Relaxed surfaces of Hf3Zr3N (Fd-3m)

Miller indices refer to the conventional cell with roughly a = 13.1 Å. A slab's termination, or an adsorbate's site, needn't be the most stable one. Unless it was free, the lattice is the bulk crystal's, which may come from another functional.

A (100) slab (24 Hf, 8 N and 24 Zr atoms, net moment 8.1 μB), relaxed in r2SCAN with the first 18 atoms held:
56
Lattice="9.1294 0 0 0 9.1294 0 0 0 27.911" pbc="T T F"
Hf 5.235 2.953 12.342
Hf 8.459 2.953 12.342
Hf 5.235 6.177 12.342
Hf 8.459 6.177 12.342
Hf 6.847 0 13.29
Zr 0.682 0 13.473
Zr 3.883 0 13.473
Zr 2.282 2.282 13.955
N 6.847 2.282 13.955
Zr 2.282 6.847 13.955
N 6.847 6.847 13.955
Zr 0.682 4.565 14.438
Zr 3.883 4.565 14.438
Hf 6.847 4.565 14.621
Hf 5.235 1.612 15.569
Hf 8.459 1.612 15.569
Hf 5.235 7.518 15.569
Hf 8.459 7.518 15.569
Zr 5.367 0.629 7.576
Zr 8.328 0.629 7.576
Zr 6.847 3.381 7.639
N 2.282 6.885 8.506
Hf 2.282 8.869 8.516
Zr 6.847 7.401 8.84
Hf 0.572 6.028 9.288
Hf 3.993 6.028 9.288
Hf 0.377 2.976 9.359
Hf 4.187 2.976 9.359
Zr 6.847 1.639 9.976
Hf 6.847 4.608 10.251
Zr 4.874 8.825 10.558
Zr 8.821 8.825 10.558
N 4.609 4.543 10.829
N 9.086 4.543 10.829
Zr 2.282 1.406 11.039
Zr 2.282 7.544 11.146
Hf 2.282 4.474 11.523
Hf 2.282 9.039 16.388
Zr 2.282 2.979 16.765
Zr 2.282 5.971 16.872
N 4.609 9.108 17.082
N 9.086 9.108 17.082
Zr 4.874 4.261 17.353
Zr 8.821 4.261 17.353
Hf 6.847 0.043 17.66
Zr 6.847 6.204 17.935
Hf 0.572 1.464 18.623
Hf 3.993 1.464 18.623
Hf 0.377 7.541 18.551
Hf 4.187 7.541 18.551
Zr 6.847 2.837 19.071
N 2.282 2.32 19.405
Hf 2.282 4.304 19.395
Zr 5.367 5.194 20.335
Zr 8.328 5.194 20.335
Zr 6.847 7.945 20.272

A (311) slab (36 Hf, 12 N and 36 Zr atoms, net moment 16.8 μB), relaxed in r2SCAN with the first 28 atoms held:
84
Lattice="9.1294 0 0 -4.5647 15.1395 0 0 0 25.8064" pbc="T T F"
Hf 0.671 3.359 11.439
Hf 3.894 3.359 11.439
Zr -2.282 13.486 11.393
Zr 0 0 11.639
Zr 4.565 0 11.639
Zr -2.282 7.57 11.639
N 2.282 7.57 11.639
Hf 0.671 11.78 11.84
Hf 3.894 11.78 11.84
Zr 6.847 1.653 11.886
Zr 2.282 1.242 12.758
Hf 0.671 6.275 12.813
Hf 3.894 6.275 12.813
Hf 6.847 4.413 12.984
Zr -0.682 9.429 13.049
Zr 5.246 9.429 13.049
Hf 2.282 9.35 13.214
N 0 4.129 13.586
N 4.565 4.129 13.586
Zr -2.282 11.699 13.586
N 2.282 11.699 13.586
Hf 2.282 14.047 13.957
Zr -3.883 13.969 14.123
Zr -0.682 13.969 14.123
Hf 2.282 3.845 14.188
Hf 5.235 1.983 14.358
Hf 8.459 1.983 14.358
Zr 6.847 7.016 14.414
Zr 2.282 9.163 7.316
Zr 6.847 4.959 7.443
Zr 2.282 13.467 7.373
Zr 0.655 6.929 7.65
Zr 3.91 6.929 7.65
Hf -0.427 10.241 7.894
Hf 4.992 10.241 7.894
Hf 0.744 3.769 8.381
Hf 3.821 3.769 8.381
Zr -2.282 7.983 8.351
Zr 5.366 1.088 8.643
Zr 8.328 1.088 8.643
N -2.282 14.235 8.881
Hf -0.572 13.045 9.048
Hf 5.137 13.045 9.048
Hf 2.282 11.22 9.295
Hf 2.282 1.072 9.537
N 2.282 3.527 9.843
N 0.03 10.93 9.808
N 4.535 10.93 9.808
Zr 6.847 3.411 9.916
Zr -0.692 5.854 9.898
Zr 5.257 5.854 9.898
Hf 2.282 5.875 10.193
Zr 2.282 14.004 10.187
Hf 0.695 8.759 10.433
Hf 3.87 8.759 10.433
Hf -2.282 10.587 10.4
Hf 0.704 11.593 15.181
Hf 3.861 11.593 15.181
Zr 0.226 8.421 15.474
Zr 4.338 8.421 15.474
N 6.847 0.765 15.595
Hf -0.339 4.894 15.624
Hf 4.904 4.894 15.624
Zr 2.282 6.59 15.596
Zr 2.282 0.962 15.653
Zr -2.282 9.792 16.035
N 6.847 5.046 16.472
Hf -2.282 12.814 16.626
Hf 0.664 14.697 16.595
Hf 3.901 14.697 16.595
Hf 6.847 2.738 16.731
Zr 2.282 9.592 17.256
N 0.08 12.642 17.293
N 4.484 12.642 17.293
Zr 2.282 4.606 17.353
Hf 6.847 6.894 17.373
Zr 0.584 2.416 17.497
Zr 3.981 2.416 17.497
Hf 2.282 12.424 17.697
Hf -0.378 10.765 18.009
Hf 4.943 10.765 18.009
Zr 0.7 7.245 18.201
Zr 3.864 7.245 18.201
Zr 2.282 0.08 18.348

A (111) slab (24 Hf, 8 N and 24 Zr atoms, net moment 11.7 μB), relaxed in r2SCAN with the first 21 atoms held:
56
Lattice="9.1294 0 0 -4.5647 7.9063 0 0 0 28.1507" pbc="T T F"
Hf 5.235 0.387 12.428
Hf 8.459 0.387 12.428
Hf 6.847 3.179 12.428
N 0 2.635 12.812
N 4.565 2.635 12.812
Zr -2.282 6.589 12.812
N 2.282 6.589 12.812
Hf 2.282 2.092 13.197
Hf 0.671 4.884 13.197
Hf 3.894 4.884 13.197
Zr -2.282 4.74 14.954
Zr -3.883 7.513 14.954
Zr -0.682 7.513 14.954
Hf -0.671 2.248 15.06
Hf 5.235 2.248 15.06
Hf 2.282 7.363 15.06
Zr 2.282 3.953 15.511
Zr 2.282 1.318 16.539
N 6.847 1.318 16.539
Zr 0 5.271 16.539
Zr 4.565 5.271 16.539
Zr -0.692 2.236 7.154
Zr 5.257 2.236 7.154
Zr 2.282 7.388 7.154
Zr -2.282 6.589 7.834
Hf 2.282 2.111 8.136
Hf 0.687 4.874 8.136
Hf 3.878 4.874 8.136
Zr 4.696 0.076 9.121
Zr 8.998 0.076 9.121
Zr 6.847 3.802 9.121
N 2.282 3.953 9.296
Zr 6.847 1.318 9.905
Zr 2.282 0.463 10.532
Zr -0.74 5.698 10.532
Zr 5.305 5.698 10.532
Hf 0.619 2.993 10.674
Hf 3.945 2.993 10.674
Hf 2.282 5.873 10.674
Zr -2.282 6.589 17.616
Hf 5.228 0.383 17.913
Hf 8.466 0.383 17.913
Hf 6.847 3.187 17.913
Zr 0.795 3.094 18.345
Zr 3.77 3.094 18.345
Zr 2.282 5.671 18.345
Hf 2.282 0.618 19.868
Hf -0.606 5.621 19.868
Hf 5.171 5.621 19.868
N 4.675 0.064 20.189
N 9.019 0.064 20.189
N 6.847 3.826 20.189
Hf -0.762 2.195 20.476
Hf 5.327 2.195 20.476
Hf 2.282 7.469 20.476
Zr 2.282 3.953 20.79

A (331) slab (48 Hf, 16 N and 48 Zr atoms, net moment 19.7 μB), relaxed in r2SCAN with the first 43 atoms held:
112
Lattice="9.1294 0 0 4.5647 19.8972 0 0 0 26.8479" pbc="T T F"
Hf 5.235 19.743 11.378
Hf 8.459 19.743 11.378
Zr 5.246 11.989 11.55
Zr 8.448 11.989 11.55
Hf 11.412 12.167 11.508
Zr 2.282 2.196 12.213
Hf 6.847 9.026 12.248
Zr 6.847 1.258 12.435
N 4.565 8.378 12.401
N 9.129 8.378 12.401
Zr 11.412 15.497 12.367
N 6.847 18.326 12.401
Zr 11.412 18.326 12.401
Hf 2.282 7.73 12.554
Zr 6.847 14.559 12.589
Hf 6.847 4.588 13.294
Zr 3.883 4.767 13.252
Zr 9.811 4.767 13.252
Hf 5.235 16.909 13.424
Hf 8.459 16.909 13.424
Hf 3.894 10.318 13.6
Hf 9.8 10.318 13.6
Zr 4.565 2.094 13.882
Zr 9.129 2.094 13.882
Zr 6.847 12.043 13.882
N 11.412 12.043 13.882
Hf 3.894 13.768 14.164
Hf 9.8 13.768 14.164
Hf 5.235 7.177 14.34
Hf 8.459 7.177 14.34
Zr 9.811 19.319 14.512
Zr 13.012 19.319 14.512
Hf 6.847 19.498 14.47
Zr 6.847 9.527 15.175
Hf 11.412 16.356 15.21
Zr 2.282 2.931 15.329
Zr 2.282 5.76 15.363
N 6.847 5.76 15.363
Zr 2.282 8.589 15.397
N 4.565 15.708 15.363
N 9.129 15.708 15.363
Hf 6.847 15.06 15.516
Zr 6.847 1.992 15.551
Zr 11.4 18.035 7.548
Hf 5.183 2.082 7.835
Zr 8.579 2.19 7.799
Hf 5.282 16.079 7.938
Hf 8.395 16.061 7.944
N 6.843 17.565 8.059
Zr 3.797 4.665 8.196
Zr 4.98 7.543 8.239
Hf 8.41 19.125 8.444
Hf 5.289 19.154 8.443
Zr 11.406 14.826 8.512
Zr 9.71 4.919 8.554
Hf 6.769 4.855 8.873
Hf 3.877 12.026 8.867
Hf 9.772 12.018 8.855
Zr 6.813 13.51 8.933
Zr 2.179 7.496 9.034
Zr 7.625 7.82 8.957
Zr 6.742 10.487 9.334
Hf 2.304 1.868 9.358
N 4.541 1.071 9.518
N 9.165 1.103 9.514
Hf 6.87 0.372 9.644
N 11.379 10.802 9.607
Zr 12.875 17.325 10.045
Zr 9.939 17.29 10.06
Hf 6.842 17.162 10.482
Hf 3.888 9.482 10.612
Zr 9.219 14.531 10.576
Zr 4.477 14.58 10.608
Hf 8.53 3.036 10.725
Hf 5.15 3.051 10.737
Zr 2.497 5.005 10.701
Hf 9.752 9.517 10.656
N 6.802 4.721 11.018
Hf 8.509 6.428 11.241
Hf 5.27 6.503 11.174
Hf 8.504 4.45 16.117
Hf 11.465 11.909 16.051
Hf 5.229 4.439 16.233
Zr 5.507 12.121 16.501
Hf 5.195 17.613 16.522
Hf 8.419 17.586 16.535
N 6.856 19.283 16.667
Zr 9.025 8.88 16.769
Zr 4.312 9.643 16.812
Zr 8.574 11.881 16.77
Hf 0.666 0.933 16.963
Hf 4.015 0.971 16.998
N 1.279 4.422 16.998
Hf 6.816 7.025 17.075
Hf 4.01 14.568 17.074
Zr 11.454 19.37 17.088
Hf 9.863 14.582 17.162
N 4.794 2.898 17.841
Zr 3.823 6.901 17.844
N 11.396 13.275 17.866
Zr 10.074 6.369 18.032
Hf 2.877 3.774 18.105
Hf 6.587 2.256 18.406
Zr 6.822 10.077 18.428
Zr 10.976 9.572 18.54
Zr 6.805 13.641 18.495
Zr 11.84 16.692 18.48
Zr 6.389 16.216 18.75
Hf 3.602 12.064 18.793
Hf 6.9 19.182 18.765
Zr 9.71 18.683 19.2
Zr 13.237 18.985 19.297

A (211) slab (48 Hf, 16 N and 48 Zr atoms, net moment 16.5 μB), relaxed in r2SCAN with the first 50 atoms held:
112
Lattice="9.1294 0 0 0 22.3625 0 0 0 25.5418" pbc="T T F"
Hf 6.847 4.111 10.91
Zr 6.847 13.323 10.923
Hf 6.847 20.883 10.91
Hf 0.671 5.975 11.066
Hf 3.894 5.975 11.066
Hf 0.671 11.565 11.066
Hf 3.894 11.565 11.066
Zr 0.682 20.777 11.06
Zr 3.883 20.777 11.06
N 0 3.727 11.453
N 4.565 3.727 11.453
Zr 0 14.908 11.453
Zr 4.565 14.908 11.453
Hf 5.235 1.479 11.84
Hf 8.459 1.479 11.84
Zr 5.246 9.039 11.847
Zr 8.448 9.039 11.847
Hf 5.235 18.251 11.84
Hf 8.459 18.251 11.84
Hf 2.282 3.343 11.997
Hf 2.282 8.933 11.997
Zr 2.282 16.494 11.984
Zr 2.282 0 12.771
N 6.847 0 12.771
Zr 6.847 6.426 12.771
N 2.282 11.181 12.771
Zr 6.847 11.181 12.771
Zr 6.847 15.937 12.771
Hf 2.282 13.429 13.545
Hf 2.282 19.02 13.545
Zr 2.282 5.869 13.558
Hf 5.235 4.111 13.701
Hf 8.459 4.111 13.701
Zr 5.246 13.323 13.695
Zr 8.448 13.323 13.695
Hf 5.235 20.883 13.701
Hf 8.459 20.883 13.701
Zr 0 7.454 14.089
Zr 4.565 7.454 14.089
N 0 18.635 14.089
N 4.565 18.635 14.089
Zr 0.682 1.585 14.482
Zr 3.883 1.585 14.482
Hf 0.671 10.797 14.476
Hf 3.894 10.797 14.476
Hf 0.671 16.388 14.476
Hf 3.894 16.388 14.476
Hf 6.847 1.479 14.632
Zr 6.847 9.039 14.619
Hf 6.847 18.251 14.632
Zr 6.847 21.199 7.576
Zr 6.847 3.766 7.784
Zr 5.19 6.033 8.152
Zr 8.504 6.033 8.152
Zr 2.282 20.482 8.162
Hf 2.282 6.084 8.52
Hf 2.282 11.319 8.498
Zr 0.035 0.251 8.55
Zr 4.529 0.251 8.55
Hf 5.17 13.022 8.561
Hf 8.524 13.022 8.561
N 6.847 14.324 8.613
N 0.077 10.963 8.847
N 4.487 10.963 8.847
Zr 0.767 16.409 8.799
Zr 3.798 16.409 8.799
Hf 5.28 19.093 8.902
Hf 8.414 19.093 8.902
Zr 6.847 1.477 9.246
Hf 0.692 8.853 9.294
Hf 3.873 8.853 9.294
Hf 0.443 3.391 9.381
Hf 4.122 3.391 9.381
Hf 6.847 10.548 9.457
Hf 6.847 16.233 9.546
Zr 2.282 13.981 9.666
Zr 2.282 0.92 9.909
Zr 6.847 7.33 10.01
N 2.282 7.477 10.162
Zr 2.282 18.528 10.271
N 6.847 18.566 10.306
N 6.847 3.717 15.284
Zr 2.282 3.999 15.422
N 2.282 14.866 15.422
Zr 2.282 21.512 15.537
Zr 2.282 8.453 15.642
Zr 6.847 15.01 15.622
Hf 6.847 5.889 15.788
Hf 6.847 11.765 16.042
Hf 0.671 13.51 16.224
Hf 3.894 13.51 16.224
Hf 0.657 18.993 16.163
Hf 3.907 18.993 16.163
Zr 4.917 22.357 16.624
Zr 8.777 22.357 16.624
Hf 5.237 3.176 16.674
Hf 8.457 3.176 16.674
N 0.069 11.412 16.662
N 4.496 11.412 16.662
Zr 6.847 20.151 16.785
Zr 0.651 6.144 16.928
Zr 3.914 6.144 16.928
Hf 4.909 9.37 17.006
Hf 8.785 9.37 17.006
Hf 2.282 16.39 17.018
Hf 2.282 11.031 17.086
Zr 2.282 1.808 17.285
Zr 5.413 16.757 17.335
Zr 8.281 16.757 17.335
N 2.282 18.386 17.302
Zr 6.847 1.118 18.294
Zr 2.282 8.339 18.462

A (110) slab (36 Hf, 12 N and 36 Zr atoms, net moment 13.2 μB), relaxed in r2SCAN with the first 34 atoms held:
84
Lattice="9.1294 0 0 0 12.911 0 0 0 28.6942" pbc="T T F"
Hf 5.235 1.614 12.076
Hf 8.459 1.614 12.076
Zr 2.282 5.973 12.065
Zr 6.847 6.938 12.065
Hf 0.671 11.297 12.076
Hf 3.894 11.297 12.076
Zr 2.282 3.228 12.746
N 6.847 3.228 12.746
N 2.282 9.683 12.746
Zr 6.847 9.683 12.746
Zr 2.282 0.482 13.428
Hf 5.235 4.842 13.417
Hf 8.459 4.842 13.417
Hf 0.671 8.069 13.417
Hf 3.894 8.069 13.417
Zr 6.847 12.429 13.428
Zr 0 0 15.029
Zr 4.565 0 15.029
Hf 6.847 2.562 15.029
Zr 0.682 2.746 15.029
Zr 3.883 2.746 15.029
Hf 2.282 5.79 15.029
N 0 6.455 15.029
N 4.565 6.455 15.029
Hf 6.847 7.121 15.029
Zr 5.246 10.165 15.029
Zr 8.448 10.165 15.029
Hf 2.282 10.349 15.029
Zr 2.282 0.482 16.629
Hf 5.235 4.842 16.641
Hf 8.459 4.842 16.641
Hf 0.671 8.069 16.641
Hf 3.894 8.069 16.641
Zr 6.847 12.429 16.629
Zr 6.847 12.611 7.278
Zr 2.282 2.306 7.876
Hf 5.277 4.398 7.885
Hf 8.417 4.398 7.885
Hf 0.72 8.521 7.864
Hf 3.845 8.521 7.864
Zr 2.282 5.639 8.049
Zr 6.847 10.133 7.993
N 6.847 3.007 8.34
N 2.282 9.956 8.304
Zr 6.847 7.062 8.358
Hf 0.641 11.458 8.939
Hf 3.924 11.458 8.939
Hf 5.292 1.545 9.077
Hf 8.402 1.545 9.077
Zr 0.238 6.515 10.116
Zr 4.327 6.515 10.116
Zr 0.858 3.666 10.188
Zr 3.707 3.666 10.188
Zr 5.324 9.145 10.299
Zr 8.37 9.145 10.299
Hf 6.847 12.153 10.39
Hf 2.282 0.696 10.46
N 0.001 12.896 10.507
N 4.563 12.896 10.507
Hf 6.847 3.946 10.616
Hf 2.282 9.089 10.576
N 6.847 3.277 17.214
N 2.282 9.615 17.238
Zr 6.847 9.758 17.632
Zr 2.282 2.949 17.724
Hf 5.182 1.701 17.944
Hf 8.512 1.701 17.944
Hf 0.567 11.234 17.909
Hf 3.998 11.234 17.909
Zr 2.282 5.762 18.027
Zr 6.847 6.979 18.206
N 4.66 12.862 19.121
N 9.034 12.862 19.121
Hf 6.847 4.107 19.185
Hf 2.282 9.003 19.219
Hf 2.282 0.537 19.488
Hf 6.847 12.316 19.495
Zr 0.31 6.698 19.661
Zr 4.255 6.698 19.661
Zr 0.655 3.757 19.895
Zr 3.91 3.757 19.895
Zr 5.356 9.245 20.171
Zr 8.339 9.245 20.171
Zr 6.847 6.707 21.157

A (211) slab (48 Hf, 16 N and 48 Zr atoms, net moment 14.3 μB), relaxed in r2SCAN with the first 47 atoms held:
112
Lattice="9.1294 0 0 0 22.3625 0 0 0 24.7675" pbc="T T F"
Hf 2.282 4.111 10.91
Zr 2.282 13.323 10.923
Hf 2.282 20.883 10.91
Hf 5.235 5.975 11.066
Hf 8.459 5.975 11.066
Hf 5.235 11.565 11.066
Hf 8.459 11.565 11.066
Zr 5.246 20.777 11.06
Zr 8.448 20.777 11.06
N 0 3.727 11.453
N 4.565 3.727 11.453
Zr 0 14.908 11.453
Zr 4.565 14.908 11.453
Hf 0.671 1.479 11.84
Hf 3.894 1.479 11.84
Zr 0.682 9.039 11.847
Zr 3.883 9.039 11.847
Hf 0.671 18.251 11.84
Hf 3.894 18.251 11.84
Hf 6.847 3.343 11.997
Hf 6.847 8.933 11.997
Zr 6.847 16.494 11.984
N 2.282 0 12.771
Zr 6.847 0 12.771
Zr 2.282 6.426 12.771
Zr 2.282 11.181 12.771
N 6.847 11.181 12.771
Zr 2.282 15.937 12.771
Hf 6.847 13.429 13.545
Hf 6.847 19.02 13.545
Zr 6.847 5.869 13.558
Hf 0.671 4.111 13.701
Hf 3.894 4.111 13.701
Zr 0.682 13.323 13.695
Zr 3.883 13.323 13.695
Hf 0.671 20.883 13.701
Hf 3.894 20.883 13.701
Zr 0 7.454 14.089
Zr 4.565 7.454 14.089
N 0 18.635 14.089
N 4.565 18.635 14.089
Zr 5.246 1.585 14.482
Zr 8.448 1.585 14.482
Hf 5.235 10.797 14.476
Hf 8.459 10.797 14.476
Hf 5.235 16.388 14.476
Hf 8.459 16.388 14.476
Zr 6.847 14.083 7.04
Zr 2.282 8.481 7.389
Zr 2.282 21.209 7.583
Zr 2.282 3.616 7.787
Zr 0.725 6.01 7.879
Zr 3.84 6.01 7.879
N 6.847 4.048 8.242
Zr 6.847 20.447 8.167
Hf 6.847 11.401 8.433
Hf 6.847 6.051 8.526
Hf 0.524 13.094 8.478
Hf 4.041 13.094 8.478
Zr 4.572 0.216 8.599
Zr 9.122 0.216 8.599
N 2.282 14.312 8.639
Zr 5.355 16.338 8.608
Zr 8.339 16.338 8.608
N 4.67 11.018 8.898
N 9.024 11.018 8.898
Hf 0.716 19.1 8.895
Hf 3.849 19.1 8.895
Zr 2.282 1.451 9.258
Hf 5.182 3.42 9.308
Hf 8.512 3.42 9.308
Hf 5.198 8.888 9.272
Hf 8.496 8.888 9.272
Hf 2.282 10.623 9.494
Hf 2.282 16.214 9.524
Zr 6.847 13.974 9.858
Zr 6.847 0.85 10.009
Zr 2.282 7.297 9.958
N 6.847 7.54 10.11
Zr 6.847 18.442 10.171
N 2.282 18.554 10.303
Hf 2.282 1.42 14.468
Hf 2.282 18.196 14.632
Zr 2.282 9.004 14.894
N 2.282 3.66 15.24
Zr 6.847 3.98 15.423
N 6.847 14.908 15.408
Zr 6.847 21.415 15.647
Zr 2.282 15.03 15.651
Hf 2.282 5.834 15.816
Zr 6.847 8.383 15.91
Hf 2.282 11.812 16.064
Hf 5.072 19.043 16.1
Hf 8.622 19.043 16.1
Hf 5.232 13.543 16.237
Hf 8.462 13.543 16.237
Hf 0.684 3.16 16.614
Hf 3.881 3.16 16.614
N 4.628 11.467 16.714
N 9.066 11.467 16.714
Zr 0.614 22.359 16.682
Zr 3.951 22.359 16.682
Zr 5.088 6.074 16.753
Zr 8.606 6.074 16.753
Zr 2.282 19.971 16.821
Hf 0.395 9.481 17.042
Hf 4.17 9.481 17.042
Hf 6.847 11.106 17.042
Hf 6.847 16.301 16.999
Zr 6.847 1.64 17.15
Zr 0.747 16.746 17.329
Zr 3.817 16.746 17.329

A (331) slab (48 Hf, 16 N and 48 Zr atoms, net moment 20.3 μB), relaxed in r2SCAN with the first 43 atoms held:
112
Lattice="9.1294 0 0 4.5647 19.8972 0 0 0 26.6723" pbc="T T F"
Hf 3.894 12.413 11.202
Hf 9.8 12.413 11.202
Hf 6.847 4.837 11.332
Zr 3.883 4.658 11.374
Zr 9.811 4.658 11.374
Zr 11.412 14.763 12.038
Hf 2.282 1.695 12.073
N 4.565 1.047 12.225
N 9.129 1.047 12.225
Zr 6.847 8.167 12.192
Zr 6.847 10.996 12.225
N 11.412 10.996 12.225
Zr 6.847 13.825 12.259
Hf 6.847 0.399 12.378
Zr 2.282 7.229 12.413
Hf 6.847 17.155 13.119
Zr 9.811 17.334 13.076
Zr 13.012 17.334 13.076
Hf 3.894 9.579 13.248
Hf 9.8 9.579 13.248
Hf 5.235 2.988 13.424
Hf 8.459 2.988 13.424
Zr 2.282 4.712 13.706
N 6.847 4.712 13.706
Zr 4.565 14.661 13.706
Zr 9.129 14.661 13.706
Hf 5.235 6.437 13.989
Hf 8.459 6.437 13.989
Hf 5.235 19.743 14.164
Hf 8.459 19.743 14.164
Zr 5.246 11.989 14.336
Zr 8.448 11.989 14.336
Hf 11.412 12.167 14.294
Zr 2.282 2.196 15
Hf 6.847 9.026 15.035
Zr 6.847 1.258 15.221
N 4.565 8.378 15.187
N 9.129 8.378 15.187
Zr 11.412 15.497 15.154
N 6.847 18.326 15.187
Zr 11.412 18.326 15.187
Hf 2.282 7.73 15.34
Zr 6.847 14.559 15.375
Zr 6.847 10.505 7.346
Hf 3.862 8.844 7.735
Hf 9.832 8.844 7.735
N 11.412 10.305 7.878
Zr 4.787 19.707 7.951
Zr 8.907 19.707 7.951
Zr 9.907 17.02 8.055
Zr 12.917 17.02 8.055
Hf 3.849 11.897 8.243
Hf 9.845 11.897 8.243
Zr 6.847 7.56 8.406
Hf 5.253 4.825 8.724
Hf 8.441 4.825 8.724
Zr 2.282 6.348 8.744
Hf 6.847 17.567 8.804
Zr 2.282 3.437 9.103
Zr 11.412 19.656 9.062
Zr 2.282 0.876 9.186
Hf 6.847 12.993 9.339
N 4.49 13.673 9.304
N 9.204 13.673 9.304
Hf 11.412 14.316 9.252
N 6.847 3.55 9.417
Zr 5.382 10.052 9.871
Zr 8.312 10.052 9.871
Hf 2.282 9.872 10.278
Hf 5.227 2.165 10.378
Hf 8.468 2.165 10.378
Hf 5.125 15.491 10.433
Hf 8.569 15.491 10.433
Zr 4.495 7.402 10.49
Zr 9.199 7.402 10.49
Zr 11.412 17.361 10.613
N 6.847 17.379 10.854
Hf 5.177 19.058 11.025
Hf 8.517 19.058 11.025
Hf 6.847 4.551 15.954
Hf 5.173 16.974 16.132
Hf 8.521 16.974 16.132
Zr 3.801 4.74 16.24
Zr 9.893 4.74 16.24
Hf 3.868 10.246 16.324
Hf 9.826 10.246 16.324
N 11.412 11.944 16.481
Zr 4.569 1.841 16.555
Zr 9.125 1.841 16.555
Hf 5.156 7.256 16.942
Hf 8.538 7.256 16.942
Hf 4.035 13.574 16.922
Hf 9.659 13.574 16.922
Hf 6.847 19.579 16.886
Zr 6.847 11.997 16.99
N 4.653 15.521 17.644
N 9.041 15.521 17.644
Zr 9.995 19.195 17.776
Zr 12.829 19.195 17.776
Hf 11.412 16.167 17.864
N 6.847 6.201 18.085
Hf 6.847 15.087 18.13
Zr 6.847 2.234 18.33
Zr 2.282 2.959 18.323
Zr 2.282 6.138 18.277
Zr 2.282 8.872 18.574
Zr 6.847 8.914 18.562
Hf 11.412 11.803 18.573
Hf 5.319 4.8 18.685
Hf 8.375 4.8 18.685
Zr 5.02 11.16 19.022
Zr 8.674 11.16 19.022

A (210) slab (48 Hf, 16 N and 48 Zr atoms, net moment 13.9 μB), relaxed in r2SCAN with the first 42 atoms held:
112
Lattice="12.911 0 0 -6.4555 14.4349 0 0 0 26.4659" pbc="T T F"
Zr 6.938 11.764 11.249
Hf 2.562 2.165 11.324
Hf 7.121 2.165 11.324
Zr 0.482 7.002 11.399
Hf 1.614 10.231 11.748
Zr 10.165 0.647 11.83
Hf 8.069 5.476 11.92
Zr 0 0 12.046
N 6.455 0 12.046
N -3.228 7.217 12.046
Zr 3.228 7.217 12.046
Hf -1.614 8.959 12.173
Hf 4.842 4.204 12.344
Zr -3.71 13.788 12.262
Zr 5.973 7.433 12.693
Zr -0.482 2.671 12.843
Hf -0.666 12.27 12.768
Hf 3.893 12.27 12.768
Hf -1.614 5.9 13.192
Zr -3.71 10.751 13.274
Hf 4.842 1.146 13.363
N 3.228 2.887 13.49
Zr 9.683 2.887 13.49
N 0 10.104 13.49
Zr 6.455 10.104 13.49
Hf 1.614 4.628 13.616
Zr 3.71 9.458 13.705
Hf 1.614 14.308 13.787
Zr 6.938 3.103 14.136
Hf 0.666 7.939 14.211
Hf 9.018 7.939 14.211
Zr 6.938 12.776 14.286
Hf 1.614 1.57 14.635
Zr 3.71 6.421 14.717
Hf 1.614 11.25 14.807
N 0 5.774 14.933
Zr 6.455 5.774 14.933
Zr -3.228 12.991 14.933
N 3.228 12.991 14.933
Hf 11.297 0.298 15.06
Zr 9.201 5.127 15.149
Hf -1.614 9.978 15.231
Zr 0.104 11.109 6.898
Zr 2.314 13.213 7.501
Zr 3.955 5.2 7.574
Zr -2.975 12.06 7.639
Hf 10.844 4.294 7.925
Zr -0.338 14.215 7.866
N 9.399 5.73 8.115
Zr 0.871 5.944 8.066
Hf 7.963 7.28 8.195
Hf 2.037 2.847 8.35
Zr -2.64 9.285 8.43
Hf 7.198 10.346 8.647
Hf 2.522 10.798 8.838
Zr 8.843 1.3 8.905
Zr 2.926 7.873 8.938
N -4.683 12.126 9.011
Hf 7.884 4.405 9.078
N 3.383 1.477 9.283
Zr 12.181 1.498 9.273
N 6.494 8.421 9.319
Zr 0.089 8.879 9.308
Hf 4.91 3.098 9.436
Hf -4.504 14.188 9.375
Zr -0.535 11.679 9.533
Hf 4.471 12.851 9.722
Hf 5.738 6.386 9.974
Hf -2.542 6.509 10.048
Zr 2.754 5.054 10.208
Zr -0.174 4.377 10.303
Hf 4.86 0.131 10.453
Zr -3.166 11.245 10.514
Zr 10.118 3.372 10.608
N 6.413 4.262 10.647
Hf 4.898 9.677 10.618
N 3.145 11.504 10.785
Hf 1.51 13.355 10.806
Hf 8.191 8.548 10.997
Hf 3.904 3.577 15.489
Hf -0.754 3.694 15.647
Zr -0.514 13.21 15.811
Zr 5.931 8.371 15.943
Hf 4.705 11.669 15.975
Hf -1.529 6.863 16.15
Zr 6.132 1.599 16.289
N -3.117 8.622 16.262
Hf 8.246 10.428 16.294
N 0.001 1.523 16.355
Zr 9.067 2.207 16.461
Hf 1.574 5.634 16.494
Zr 3.139 8.907 16.563
Hf 2.386 13.589 16.82
Hf -5.819 13.755 16.999
Zr 3.61 0.594 17.218
Hf 8.341 7.294 17.224
N 6.596 11.697 17.251
Hf 1.542 2.743 17.483
Zr 6.952 4.281 17.526
N 3.062 4.337 17.608
Hf 4.464 6.024 17.579
Zr 0.553 8.42 17.561
Zr 0.197 11.257 17.656
Hf 11.519 1.58 17.888
Zr 10.105 4.56 17.933
Zr -2.648 12.177 17.958
Hf -2.341 9.174 18.127
Hf 5.95 10.076 18.258
Hf 4.463 3.038 18.492
Zr 2.914 11.047 18.521
Zr -0.368 4.985 18.576
Zr -0.15 14.244 18.616
